Relaxed point defects in CaTi3O7 (Pnma)

Each is one defect in a periodic cell, named by the atoms that it adds and removes. Nearby atoms may have rearranged, and its site needn't be the most stable one. Unless it was free, the lattice is the bulk crystal's, which may come from another functional.

One O vacancy (Ca8O55Ti24, charge +2), loosely relaxed in r2SCAN:
87
Lattice="0 0 -10.7507 10.2818 0 -5.3754 0 -10.5527 -5.3754" pbc="T T T"
O 10.01 -9.881 -20.207
Ti 8.403 -10.347 -20.095
O 7.649 -9.239 -18.639
Ti 8.328 -7.916 -17.394
O 10.14 -7.916 -17.439
O 2.461 -9.253 -16.284
O 7.634 -9.237 -16.133
O 7.638 -6.592 -16.134
O 7.872 -4.005 -15.937
Ca 6.01 -7.914 -14.942
Ti 3.194 -10.302 -14.812
Ti 3.194 -5.529 -14.811
Ti 8.394 -10.363 -14.669
O 10.005 -9.903 -14.712
O 4.781 -9.772 -14.657
O 4.783 -6.054 -14.658
O 10.007 -5.921 -14.712
Ti 8.395 -5.464 -14.67
Ti 7.236 -2.634 -14.623
O 5.555 -2.631 -14.487
O 2.737 -4.004 -13.598
O 2.149 -9.273 -13.447
O 2.153 -6.56 -13.444
O 7.948 -4.001 -13.37
O 7.94 -1.263 -13.397
O 7.489 -9.265 -13.31
O 7.491 -6.565 -13.311
Ca 4.385 -2.612 -12.347
Ti 1.864 -4.992 -12.181
O 0.248 -4.55 -12.156
Ti 1.722 -7.918 -12.148
O 9.868 -7.915 -12.102
Ti 8.144 -7.916 -12.033
Ti 7.041 -5.064 -12.002
O 5.432 -4.605 -12.044
O 5.478 -0.602 -12.05
Ti 7.111 -0.215 -12.004
Ca 9.501 -2.707 -11.818
O 2.167 -9.28 -10.89
O 2.163 -6.555 -10.886
O 2.804 -4.013 -10.806
O 2.854 -1.254 -10.774
O 7.515 -9.259 -10.723
O 7.518 -6.571 -10.725
O 7.872 -4.004 -10.578
O 7.875 -1.271 -10.56
O 0.449 -2.626 -9.701
O 4.793 -9.763 -9.573
O 4.791 -6.069 -9.575
Ti 2.13 -2.639 -9.557
Ti 3.201 -10.301 -9.535
O 10.011 -5.949 -9.455
Ti 3.199 -5.531 -9.539
Ti 8.405 -5.482 -9.345
Ti 7.237 -2.643 -9.247
Ca 5.991 -7.915 -9.08
O 5.556 -2.646 -9.113
Ca 0.69 -7.913 -8.915
O 2.783 -4.023 -8.256
O 2.741 -1.276 -8.226
O 2.461 -9.248 -8.052
O 2.459 -6.581 -8.051
O 7.943 -4.014 -8.021
O 7.945 -1.276 -7.995
O 7.65 -6.591 -7.888
Ca 4.385 -2.666 -6.973
Ti 3.215 -7.914 -6.788
O 4.92 -7.915 -6.79
Ti 1.998 -5.053 -6.801
O 0.37 -4.647 -6.762
O 0.25 -0.732 -6.782
Ti 1.866 -0.292 -6.808
O 5.478 -4.677 -6.68
O 5.433 -0.674 -6.668
Ti 7.11 -5.063 -6.63
Ti 7.041 -0.213 -6.626
Ca 9.5 -2.572 -6.445
O 2.462 -6.577 -5.532
O 2.855 -4.023 -5.395
O 2.807 -1.266 -5.431
O 7.872 -1.273 -5.202
Ca 0.727 -7.915 -4.584
O 0.449 -2.651 -4.324
Ti 2.131 -2.64 -4.18
O 2.784 -1.255 -2.88
O 0.369 -0.633 -1.389
Ti 1.996 -0.223 -1.428

One O vacancy (Ca8O55Ti24, charge +1, atomic moments summing to 0.9 μB), loosely relaxed in r2SCAN:
87
Lattice="0 0 -10.7507 10.2818 0 -5.3754 0 -10.5527 -5.3754" pbc="T T T"
O 9.998 -9.865 -20.211
Ti 8.397 -10.341 -20.093
O 7.625 -9.246 -18.64
Ti 8.298 -7.916 -17.394
O 10.089 -7.916 -17.446
O 2.465 -9.253 -16.288
O 7.613 -9.244 -16.13
O 7.616 -6.587 -16.13
O 7.879 -4.004 -15.936
Ca 5.985 -7.914 -14.941
Ti 3.192 -10.304 -14.797
Ti 3.191 -5.528 -14.796
Ti 8.389 -10.357 -14.67
O 9.995 -9.888 -14.71
O 9.997 -5.94 -14.708
Ti 8.39 -5.473 -14.67
O 4.788 -9.778 -14.645
O 4.79 -6.048 -14.646
Ti 7.246 -2.635 -14.62
O 5.567 -2.633 -14.481
O 2.742 -3.992 -13.595
O 2.152 -9.274 -13.483
O 2.156 -6.557 -13.481
O 7.957 -4.004 -13.37
O 7.945 -1.265 -13.395
O 7.493 -9.264 -13.306
O 7.493 -6.567 -13.306
Ca 4.349 -2.623 -12.346
Ti 1.687 -7.917 -12.155
Ti 1.861 -5.034 -12.182
O 0.243 -4.566 -12.156
O 9.882 -7.915 -12.098
Ti 8.163 -7.917 -12.03
Ti 7.048 -5.063 -12.001
O 5.444 -4.592 -12.045
O 5.479 -0.625 -12.048
Ti 7.107 -0.224 -12.002
Ca 9.527 -2.699 -11.813
O 2.167 -9.281 -10.858
O 2.162 -6.553 -10.856
O 2.809 -4 -10.819
O 2.854 -1.257 -10.781
O 7.516 -9.259 -10.727
O 7.52 -6.572 -10.728
O 7.879 -4.005 -10.577
O 7.88 -1.273 -10.559
O 0.451 -2.627 -9.7
Ti 3.198 -10.3 -9.556
O 4.799 -9.765 -9.589
O 4.797 -6.068 -9.589
Ti 3.196 -5.53 -9.556
Ti 2.139 -2.639 -9.559
O 9.999 -5.964 -9.459
Ti 8.398 -5.489 -9.342
Ti 7.246 -2.644 -9.245
Ca 5.963 -7.916 -9.079
O 5.567 -2.645 -9.106
Ca 0.741 -7.915 -8.96
O 2.779 -4.021 -8.255
O 2.742 -1.288 -8.219
O 2.469 -9.249 -8.049
O 2.464 -6.58 -8.048
O 7.948 -4.012 -8.019
O 7.955 -1.274 -7.995
O 7.625 -6.584 -7.89
Ca 4.35 -2.655 -6.969
Ti 3.213 -7.914 -6.787
O 4.926 -7.916 -6.787
Ti 2.003 -5.059 -6.804
O 0.372 -4.649 -6.762
O 0.246 -0.714 -6.78
Ti 1.864 -0.247 -6.808
O 5.479 -4.653 -6.677
O 5.446 -0.687 -6.669
Ti 7.107 -5.054 -6.627
Ti 7.049 -0.216 -6.625
Ca 9.528 -2.58 -6.439
O 2.469 -6.576 -5.536
O 2.852 -4.019 -5.402
O 2.814 -1.279 -5.441
O 7.881 -1.273 -5.2
Ca 0.776 -7.915 -4.544
O 0.449 -2.65 -4.324
Ti 2.137 -2.638 -4.183
O 2.777 -1.257 -2.88
O 0.37 -0.629 -1.387
Ti 2.001 -0.217 -1.427

One Ca vacancy (Ca7O56Ti24, charge -2), loosely relaxed in r2SCAN:
87
Lattice="0 0 -10.7507 10.2818 0 -5.3754 0 -10.5527 -5.3754" pbc="T T T"
O 10.133 -10.17 -20.139
Ti 8.506 -10.375 -20.014
O 7.646 -9.285 -18.576
Ti 8.202 -7.914 -17.244
O 9.86 -7.914 -16.985
O 2.471 -9.318 -16.418
O 7.437 -9.276 -16.016
O 7.438 -6.552 -16.016
O 7.84 -3.998 -15.89
Ti 3.144 -10.304 -14.927
Ti 3.141 -5.529 -14.922
O 4.773 -9.88 -14.84
O 4.771 -5.952 -14.833
O 9.936 -9.928 -14.734
O 9.936 -5.902 -14.731
Ti 8.32 -10.344 -14.633
Ti 8.319 -5.485 -14.632
Ti 7.23 -2.631 -14.567
Ca 5.869 -7.916 -14.482
O 5.541 -2.63 -14.461
O 2.679 -3.979 -13.654
O 2.376 -9.319 -13.472
O 2.371 -6.517 -13.47
O 7.913 -4.005 -13.316
O 7.946 -1.303 -13.317
O 7.471 -9.279 -13.225
O 7.471 -6.551 -13.224
O 4.67 -7.917 -12.392
O 9.889 -7.916 -12.398
Ca 4.308 -2.646 -12.377
Ti 2.976 -7.919 -12.285
Ti 1.875 -5.072 -12.223
O 0.261 -4.602 -12.104
O 5.451 -0.683 -12.068
Ti 8.264 -7.917 -11.999
O 5.452 -4.583 -11.989
Ti 7.06 -0.206 -11.96
Ti 7.058 -5.077 -11.917
Ca 9.465 -2.641 -11.787
O 2.35 -9.282 -10.938
O 2.352 -6.556 -10.937
O 2.809 -4.016 -10.859
O 2.769 -1.305 -10.863
O 7.644 -9.28 -10.667
O 7.647 -6.552 -10.668
O 7.872 -3.979 -10.514
O 7.841 -1.277 -10.516
O 0.408 -2.693 -9.714
Ti 3.244 -10.312 -9.568
Ti 3.241 -5.523 -9.566
Ti 2.095 -2.65 -9.605
O 4.854 -9.807 -9.507
Ca 0.74 -7.916 -9.496
O 4.852 -6.026 -9.505
O 10.13 -5.656 -9.39
Ti 8.503 -5.454 -9.263
Ti 7.229 -2.643 -9.193
Ca 6.046 -7.917 -9.115
O 5.541 -2.647 -9.086
O 2.768 -4.019 -8.3
O 2.681 -1.303 -8.283
O 2.344 -9.276 -8.186
O 2.34 -6.557 -8.185
O 7.946 -3.972 -7.942
O 7.912 -1.271 -7.941
O 7.643 -6.543 -7.824
O 4.737 -7.916 -7.037
Ca 4.307 -2.634 -7.002
Ti 3.042 -7.915 -6.888
Ti 1.913 -5.066 -6.881
Ti 1.877 -0.212 -6.851
O 0.308 -4.556 -6.833
O 5.449 -4.596 -6.694
O 0.263 -0.683 -6.73
Ti 7.059 -5.068 -6.584
O 5.452 -0.697 -6.615
Ti 7.058 -0.201 -6.543
Ca 9.465 -2.64 -6.411
O 2.473 -6.516 -5.663
O 2.766 -3.975 -5.483
O 2.81 -1.267 -5.484
O 7.874 -1.298 -5.139
O 0.407 -2.587 -4.338
Ti 2.093 -2.63 -4.226
O 2.77 -1.262 -2.926
O 0.307 -0.726 -1.459
Ti 1.912 -0.216 -1.509

One Ca vacancy (Ca7O56Ti24, charge -1, atomic moments summing to 0.8 μB), loosely relaxed in r2SCAN:
87
Lattice="0 0 -10.7507 10.2818 0 -5.3754 0 -10.5527 -5.3754" pbc="T T T"
O 10.169 -10.248 -20.068
Ti 8.489 -10.39 -19.993
O 7.653 -9.288 -18.579
Ti 8.204 -7.914 -17.236
O 9.862 -7.911 -16.986
O 2.482 -9.32 -16.417
O 7.445 -9.274 -16.009
O 7.444 -6.553 -16.009
O 7.829 -3.998 -15.893
Ti 3.163 -10.312 -14.934
Ti 3.168 -5.52 -14.935
O 4.791 -9.891 -14.838
O 4.796 -5.941 -14.836
O 9.948 -9.944 -14.734
O 9.948 -5.884 -14.736
Ti 8.327 -10.347 -14.63
Ti 8.326 -5.481 -14.63
Ti 7.213 -2.637 -14.572
Ca 5.876 -7.918 -14.47
O 5.525 -2.634 -14.47
O 2.667 -3.983 -13.661
O 2.396 -9.318 -13.475
O 2.398 -6.516 -13.476
O 7.91 -3.998 -13.313
O 7.921 -1.296 -13.32
O 7.492 -9.278 -13.212
O 7.494 -6.551 -13.208
O 4.689 -7.917 -12.375
O 9.916 -7.918 -12.386
Ca 4.301 -2.646 -12.383
Ti 2.995 -7.919 -12.278
Ti 1.876 -5.094 -12.249
O 0.221 -4.647 -12.181
O 5.436 -0.675 -12.065
Ti 8.29 -7.918 -11.994
O 5.461 -4.584 -11.988
Ti 7.066 -5.075 -11.915
Ti 7.043 -0.2 -11.949
Ca 9.457 -2.64 -11.798
O 2.35 -9.28 -10.946
O 2.35 -6.554 -10.947
O 2.781 -4.027 -10.883
O 2.766 -1.309 -10.87
O 7.69 -9.285 -10.646
O 7.702 -6.542 -10.643
O 7.877 -3.985 -10.499
O 7.83 -1.278 -10.517
O 0.398 -2.723 -9.751
Ti 3.24 -10.313 -9.571
Ti 3.239 -5.523 -9.57
Ti 2.086 -2.655 -9.621
O 4.853 -9.818 -9.513
Ca 0.743 -7.917 -9.495
O 4.853 -6.017 -9.512
O 10.171 -5.574 -9.296
Ti 8.484 -5.437 -9.237
Ti 7.21 -2.636 -9.198
Ca 6.034 -7.919 -9.11
O 5.523 -2.643 -9.096
O 2.743 -4.02 -8.311
O 2.661 -1.3 -8.289
O 2.351 -9.273 -8.187
O 2.348 -6.561 -8.187
O 7.918 -3.982 -7.945
O 7.907 -1.278 -7.938
O 7.648 -6.536 -7.827
O 4.752 -7.917 -7.039
Ca 4.296 -2.629 -7.009
Ti 3.057 -7.917 -6.89
Ti 1.908 -5.075 -6.882
Ti 1.873 -0.193 -6.87
O 0.286 -4.597 -6.783
O 0.222 -0.636 -6.793
O 5.428 -4.602 -6.69
Ti 7.036 -5.074 -6.57
O 5.458 -0.694 -6.614
Ti 7.063 -0.2 -6.541
Ca 9.453 -2.636 -6.429
O 2.485 -6.513 -5.665
O 2.762 -3.973 -5.493
O 2.783 -1.26 -5.504
O 7.876 -1.293 -5.127
O 0.398 -2.566 -4.364
Ti 2.085 -2.626 -4.24
O 2.747 -1.263 -2.933
Ti 1.908 -0.208 -1.507
O 0.288 -0.69 -1.414

One Ti vacancy (Ca8O56Ti23, charge -4), loosely relaxed in r2SCAN:
87
Lattice="0 0 -10.7507 10.2818 0 -5.3754 0 -10.5527 -5.3754" pbc="T T T"
O 9.974 -9.886 -20.083
Ti 8.354 -10.31 -19.983
O 7.522 -9.222 -18.577
Ti 8.121 -7.839 -17.249
O 9.8 -7.915 -17.12
O 2.478 -9.302 -16.411
O 7.409 -9.227 -16.009
O 7.449 -6.538 -15.931
O 7.808 -3.996 -15.809
Ca 0.93 -8.001 -15.127
Ti 3.284 -10.378 -14.965
O 4.88 -9.837 -14.856
O 9.991 -5.928 -14.777
Ti 3.209 -5.488 -14.83
O 9.918 -9.801 -14.723
O 4.865 -5.862 -14.71
Ti 8.308 -10.274 -14.627
Ti 8.387 -5.458 -14.578
Ti 7.294 -2.634 -14.495
Ca 5.904 -7.829 -14.399
O 5.616 -2.627 -14.378
O 2.853 -3.938 -13.792
O 2.445 -6.794 -13.734
O 2.369 -9.394 -13.584
O 7.957 -1.218 -13.287
O 7.479 -9.251 -13.185
O 7.627 -6.519 -13.167
O 8.04 -3.957 -13.242
O 4.738 -7.938 -12.381
Ti 3.026 -7.857 -12.318
Ca 4.273 -2.786 -12.339
O 5.43 -0.717 -12.055
Ti 8.188 -7.901 -11.86
O 5.653 -4.529 -11.865
Ti 7.014 -0.173 -11.93
O 9.883 -8.003 -11.837
Ti 7.236 -5.064 -11.742
Ca 9.509 -2.649 -11.67
O 2.347 -9.368 -11.038
O 2.524 -6.767 -10.881
O 2.812 -1.276 -10.906
O 2.943 -3.949 -10.79
O 7.438 -6.622 -10.661
O 7.479 -9.299 -10.63
O 7.85 -1.219 -10.516
O 8.023 -3.974 -10.278
O 0.438 -2.742 -9.878
Ca 0.849 -7.892 -9.728
Ti 3.188 -5.492 -9.688
Ti 2.142 -2.711 -9.677
Ti 3.254 -10.322 -9.623
O 9.981 -6.251 -9.56
O 4.841 -9.753 -9.541
O 4.821 -5.863 -9.425
O 5.414 -2.507 -9.281
Ca 5.986 -7.763 -9.175
Ti 7.111 -2.596 -9.193
Ti 8.857 -5.23 -8.782
O 2.638 -4.029 -8.292
O 2.825 -1.336 -8.343
O 2.351 -9.273 -8.225
O 2.297 -6.573 -8.192
O 7.939 -1.203 -7.972
O 7.566 -6.423 -7.751
O 7.35 -3.696 -7.714
O 9.791 -4.562 -7.478
O 4.753 -7.893 -7.083
Ca 4.334 -2.761 -7.104
Ti 3.058 -7.884 -6.971
Ti 1.868 -5.104 -6.882
Ti 1.989 -0.295 -6.918
O 0.238 -4.65 -6.751
O 0.379 -0.808 -6.848
O 5.473 -0.805 -6.657
Ti 7.05 -0.228 -6.551
Ti 6.889 -5.036 -6.478
O 5.224 -4.782 -6.503
Ca 9.449 -2.652 -6.45
O 2.461 -6.568 -5.66
O 2.729 -4.008 -5.556
O 2.919 -1.31 -5.528
O 7.887 -1.27 -5.113
Ti 2.176 -2.679 -4.25
O 0.464 -2.631 -4.321
O 2.803 -1.242 -2.967
Ti 1.963 -0.23 -1.551
O 0.351 -0.714 -1.468

One Ti vacancy (Ca8O56Ti23, charge -3, atomic moments summing to 0.8 μB), loosely relaxed in r2SCAN:
87
Lattice="0 0 -10.7507 10.2818 0 -5.3754 0 -10.5527 -5.3754" pbc="T T T"
O 9.967 -9.869 -20.065
Ti 8.353 -10.313 -19.97
O 7.508 -9.25 -18.562
Ti 8.12 -7.882 -17.239
O 9.801 -7.918 -17.131
O 2.481 -9.295 -16.402
O 7.417 -9.248 -15.996
O 7.457 -6.551 -15.936
O 7.845 -4.005 -15.825
Ca 0.963 -8.01 -15.092
Ti 3.293 -10.377 -14.961
O 4.895 -9.854 -14.846
O 4.873 -5.855 -14.762
O 9.987 -5.941 -14.775
Ti 3.212 -5.487 -14.841
O 9.927 -9.792 -14.71
Ti 8.323 -10.273 -14.608
Ti 8.386 -5.471 -14.577
Ti 7.284 -2.634 -14.517
Ca 5.894 -7.834 -14.394
O 5.607 -2.63 -14.421
O 2.812 -3.947 -13.794
O 2.471 -6.791 -13.727
O 2.383 -9.378 -13.583
O 8.015 -3.965 -13.257
O 7.946 -1.236 -13.288
O 7.509 -9.242 -13.166
O 7.608 -6.523 -13.146
O 4.773 -7.921 -12.354
Ca 4.243 -2.785 -12.377
Ti 3.057 -7.848 -12.305
O 5.425 -0.75 -12.038
O 5.605 -4.545 -11.912
Ti 7.006 -0.199 -11.92
O 9.885 -7.966 -11.769
Ti 8.197 -7.886 -11.824
Ti 7.194 -5.05 -11.802
Ca 9.521 -2.645 -11.693
O 2.361 -9.356 -11.035
O 2.538 -6.749 -10.883
O 2.813 -1.272 -10.904
O 2.961 -3.937 -10.783
O 7.472 -9.275 -10.609
O 7.533 -6.557 -10.587
O 7.857 -1.234 -10.5
O 7.993 -3.977 -10.344
O 0.439 -2.756 -9.901
Ca 0.871 -7.892 -9.739
Ti 3.212 -5.482 -9.683
Ti 2.144 -2.708 -9.675
Ti 3.249 -10.328 -9.618
O 4.843 -9.786 -9.523
O 10.042 -6.181 -9.476
O 4.845 -5.866 -9.435
Ca 5.951 -7.796 -9.167
Ti 7.166 -2.581 -9.181
O 5.478 -2.542 -9.164
Ti 8.63 -5.38 -9.006
O 2.635 -4.023 -8.29
O 2.814 -1.327 -8.341
O 2.358 -9.271 -8.218
O 2.309 -6.567 -8.192
O 7.939 -1.213 -7.947
O 7.528 -6.49 -7.769
O 7.542 -3.796 -7.761
O 9.591 -4.586 -7.614
O 4.756 -7.881 -7.073
Ti 3.06 -7.879 -6.966
Ca 4.286 -2.715 -7.046
Ti 1.86 -5.103 -6.888
Ti 1.976 -0.273 -6.92
O 0.225 -4.659 -6.751
O 0.364 -0.781 -6.849
O 5.464 -0.764 -6.642
Ti 6.932 -5.06 -6.475
O 5.299 -4.686 -6.548
Ti 7.042 -0.202 -6.539
Ca 9.466 -2.594 -6.435
O 2.448 -6.563 -5.657
O 2.728 -4.008 -5.559
O 2.895 -1.307 -5.53
O 7.892 -1.262 -5.116
Ti 2.154 -2.678 -4.252
O 0.441 -2.625 -4.315
O 2.782 -1.247 -2.965
O 0.343 -0.684 -1.453
Ti 1.964 -0.219 -1.543

One interstitial O atom (Ca8O57Ti24, charge -2), loosely relaxed in r2SCAN:
89
Lattice="0 0 -10.7507 10.2818 0 -5.3754 0 -10.5527 -5.3754" pbc="T T T"
O 10.067 -9.961 -20.18
Ti 8.436 -10.331 -20.011
O 9.178 -7.305 -19.211
O 7.564 -9.307 -18.594
Ti 8.363 -7.791 -17.508
O 9.942 -7.994 -16.887
O 2.35 -9.25 -16.4
O 7.503 -9.265 -16.036
O 7.599 -6.512 -16.031
O 7.931 -3.954 -15.86
Ti 3.168 -10.275 -14.969
Ti 3.211 -5.461 -14.992
O 4.77 -9.786 -14.88
O 4.81 -5.971 -14.906
O 9.986 -9.878 -14.664
O 10.031 -5.906 -14.683
Ti 8.362 -10.309 -14.647
Ca 6.019 -7.886 -14.597
Ti 8.407 -5.469 -14.64
Ti 7.283 -2.624 -14.558
O 5.589 -2.609 -14.455
O 2.745 -3.967 -13.708
O 2.292 -9.231 -13.569
O 2.312 -6.514 -13.599
O 7.93 -3.987 -13.297
O 7.994 -1.273 -13.316
O 7.523 -9.254 -13.213
O 7.55 -6.533 -13.212
O 4.686 -7.879 -12.484
Ca 4.377 -2.614 -12.41
Ti 3.007 -7.882 -12.336
Ti 1.908 -5.036 -12.3
O 0.283 -4.612 -12.234
O 5.43 -4.593 -12.037
O 5.472 -0.664 -12.023
Ti 8.189 -7.88 -11.909
O 9.886 -7.882 -11.864
Ti 7.053 -5.044 -11.897
Ti 7.086 -0.171 -11.926
Ca 9.431 -2.628 -11.753
O 2.422 -9.246 -11.004
O 2.392 -6.512 -11.03
O 2.794 -3.963 -10.92
O 2.81 -1.24 -10.896
O 7.535 -9.26 -10.65
O 7.553 -6.543 -10.638
O 7.819 -3.968 -10.521
O 7.894 -1.268 -10.5
O 10.184 -5.458 -9.806
O 0.447 -2.633 -9.783
Ti 2.125 -2.609 -9.652
Ti 3.251 -10.302 -9.598
Ca 0.799 -7.901 -9.612
O 4.817 -6.001 -9.567
Ti 3.233 -5.47 -9.618
O 4.853 -9.821 -9.493
Ti 8.616 -5.636 -9.167
Ti 7.278 -2.679 -9.192
Ca 6.014 -7.884 -9.104
O 5.581 -2.631 -9.094
O 2.804 -3.963 -8.352
O 2.699 -1.227 -8.327
O 2.34 -9.255 -8.214
O 2.356 -6.514 -8.217
O 8.015 -4.011 -7.934
O 7.935 -1.262 -7.937
O 7.101 -6.427 -7.729
Ca 4.332 -2.546 -7.061
O 4.676 -7.939 -7.03
O 0.369 -4.401 -6.999
Ti 3.001 -7.888 -6.943
Ti 1.929 -4.992 -6.938
Ti 1.877 -0.168 -6.896
O 0.281 -0.666 -6.775
O 5.444 -0.616 -6.653
Ti 6.99 -5.012 -6.559
O 5.404 -4.409 -6.561
Ti 7.07 -0.185 -6.567
Ca 9.446 -2.647 -6.451
O 2.399 -6.506 -5.66
O 2.782 -3.951 -5.527
O 2.804 -1.236 -5.528
O 7.89 -1.253 -5.139
Ca 0.691 -7.781 -4.341
Ti 2.12 -2.594 -4.264
O 0.44 -2.525 -4.341
O 2.777 -1.244 -2.952
O 0.325 -0.728 -1.452
Ti 1.912 -0.198 -1.538

One interstitial O atom (Ca8O57Ti24, charge -1, atomic moments summing to 0.9 μB), loosely relaxed in r2SCAN:
89
Lattice="0 0 -10.7507 10.2818 0 -5.3754 0 -10.5527 -5.3754" pbc="T T T"
O 10.073 -9.981 -20.203
Ti 8.436 -10.318 -20.038
O 7.597 -9.261 -18.62
Ti 8.355 -7.791 -17.461
O 9.969 -7.903 -16.955
O 2.377 -9.255 -16.399
O 7.561 -9.227 -16.082
O 7.592 -6.51 -16.044
O 7.9 -3.951 -15.869
Ca 0.747 -7.874 -15.123
Ti 3.209 -10.292 -14.976
Ti 3.226 -5.463 -14.97
O 4.816 -9.809 -14.893
O 4.834 -5.951 -14.891
Ti 8.385 -10.3 -14.676
O 10.006 -9.871 -14.704
O 10.036 -5.89 -14.682
Ca 6.009 -7.882 -14.586
Ti 8.415 -5.453 -14.64
Ti 7.267 -2.604 -14.568
O 5.577 -2.602 -14.458
O 2.739 -3.971 -13.695
O 2.327 -9.238 -13.581
O 2.336 -6.521 -13.583
O 7.953 -3.962 -13.307
O 7.986 -1.245 -13.343
O 7.548 -9.248 -13.243
O 7.555 -6.515 -13.222
O 4.715 -7.882 -12.472
Ca 4.363 -2.591 -12.403
Ti 3.033 -7.884 -12.333
Ti 1.903 -5.038 -12.278
O 0.29 -4.588 -12.163
O 5.482 -0.63 -12.051
O 5.46 -4.541 -12.017
Ti 7.097 -0.157 -11.959
Ti 8.178 -7.883 -11.921
O 9.872 -7.868 -11.852
Ti 7.069 -5.028 -11.924
Ca 9.459 -2.619 -11.791
O 2.424 -9.25 -11.011
O 2.412 -6.518 -11.013
O 2.796 -3.964 -10.902
O 2.808 -1.248 -10.9
O 7.522 -9.257 -10.673
O 7.484 -6.535 -10.656
O 7.895 -4.02 -10.486
O 7.887 -1.264 -10.533
O 0.418 -2.623 -9.754
Ti 3.247 -10.313 -9.602
Ca 0.823 -7.887 -9.626
Ti 3.229 -5.461 -9.599
Ti 2.101 -2.61 -9.648
O 4.856 -9.85 -9.503
O 4.824 -5.967 -9.525
O 10.156 -5.566 -9.496
Ti 8.391 -5.613 -9.16
Ti 7.275 -2.65 -9.209
Ca 5.968 -7.904 -9.113
O 5.583 -2.629 -9.118
O 9.163 -7.294 -8.598
O 2.734 -3.964 -8.329
O 2.717 -1.234 -8.334
O 2.356 -9.254 -8.211
O 2.356 -6.524 -8.201
O 7.939 -1.256 -7.968
O 7.946 -4.011 -7.931
O 7.167 -6.414 -7.765
Ca 4.314 -2.555 -7.063
O 4.705 -7.924 -7.032
Ti 3.025 -7.893 -6.942
Ti 1.911 -5.026 -6.904
Ti 1.894 -0.172 -6.905
O 0.306 -4.545 -6.811
O 0.292 -0.656 -6.794
O 5.442 -0.622 -6.686
O 5.373 -4.445 -6.571
Ti 7.063 -0.183 -6.593
Ti 6.966 -4.998 -6.528
Ca 9.45 -2.633 -6.445
O 2.405 -6.519 -5.64
O 2.774 -3.967 -5.513
O 2.797 -1.249 -5.529
O 7.874 -1.246 -5.159
O 0.424 -2.578 -4.354
Ti 2.109 -2.609 -4.259
O 2.762 -1.248 -2.956
O 0.317 -0.711 -1.46
Ti 1.911 -0.199 -1.539

One interstitial Ca atom (Ca9O56Ti24, charge +2), loosely relaxed in r2SCAN:
89
Lattice="0 0 -10.7507 10.2818 0 -5.3754 0 -10.5527 -5.3754" pbc="T T T"
O 10.073 -9.888 -20.109
Ti 8.481 -10.405 -19.985
O 7.642 -9.329 -18.571
Ti 8.167 -7.96 -17.248
O 9.851 -7.877 -17.096
O 2.414 -9.184 -16.416
O 7.511 -9.324 -15.996
O 7.248 -6.648 -16.03
O 7.97 -4.137 -15.821
Ca 0.804 -7.86 -15.12
Ti 3.228 -10.229 -14.972
Ti 3.285 -5.442 -14.951
O 4.864 -9.915 -14.892
O 4.883 -5.921 -14.782
O 10.011 -10.04 -14.726
Ti 8.372 -10.397 -14.613
Ti 7.286 -2.689 -14.574
O 9.51 -6.406 -14.532
Ti 7.934 -5.702 -14.542
O 5.598 -2.658 -14.54
Ca 5.856 -8.016 -14.442
O 2.743 -3.939 -13.701
O 2.33 -9.202 -13.58
O 2.378 -6.494 -13.567
O 7.814 -4.134 -13.282
O 7.988 -1.362 -13.311
O 7.584 -9.313 -13.18
O 7.232 -6.645 -13.07
Ca 4.381 -2.566 -12.488
O 4.683 -7.948 -12.375
Ti 3.007 -7.883 -12.292
Ti 2 -5.021 -12.29
O 5.48 -0.646 -12.094
O 0.381 -4.605 -11.889
O 5.32 -4.574 -11.931
Ti 7.098 -0.251 -11.94
Ti 8.174 -7.953 -11.845
O 9.863 -7.872 -11.799
Ti 6.915 -5.108 -11.828
Ca 9.465 -2.673 -11.738
O 2.352 -9.242 -11.009
O 2.455 -6.448 -10.97
O 2.853 -3.937 -10.889
O 2.891 -1.158 -10.932
O 7.563 -9.329 -10.594
O 7.532 -6.599 -10.571
O 7.843 -4.039 -10.483
O 7.856 -1.328 -10.495
O 0.631 -2.529 -9.771
Ca 0.743 -8.091 -9.683
Ti 2.351 -2.462 -9.67
Ti 3.236 -10.301 -9.614
Ti 3.479 -5.424 -9.618
Ca 0.497 -4.72 -9.55
O 4.843 -9.853 -9.511
O 5.052 -5.961 -9.441
O 10.04 -5.872 -9.317
Ti 8.4 -5.501 -9.215
Ti 7.202 -2.67 -9.191
Ca 6.036 -7.988 -9.09
O 5.513 -2.653 -9.094
O 2.886 -3.933 -8.376
O 2.401 -6.408 -8.267
O 2.813 -1.177 -8.319
O 2.339 -9.202 -8.235
O 7.951 -4.011 -7.917
O 7.929 -1.322 -7.938
O 7.587 -6.572 -7.794
O 0.462 -4.454 -7.171
O 4.729 -7.893 -7.07
Ti 3.052 -7.847 -6.988
Ca 4.398 -2.551 -6.963
Ti 2.08 -4.958 -6.913
Ti 1.878 -0.17 -6.912
O 0.294 -0.72 -6.826
Ti 7.04 -5.09 -6.556
O 5.451 -4.552 -6.624
Ca 9.481 -2.583 -6.573
O 5.475 -0.625 -6.611
Ti 7.1 -0.235 -6.528
O 2.462 -6.465 -5.664
O 2.849 -3.917 -5.503
O 2.776 -1.232 -5.532
O 7.958 -1.347 -5.138
O 0.409 -2.669 -4.329
Ti 2.096 -2.574 -4.256
O 2.726 -1.215 -2.959
Ti 1.912 -0.125 -1.55
O 0.321 -0.633 -1.398
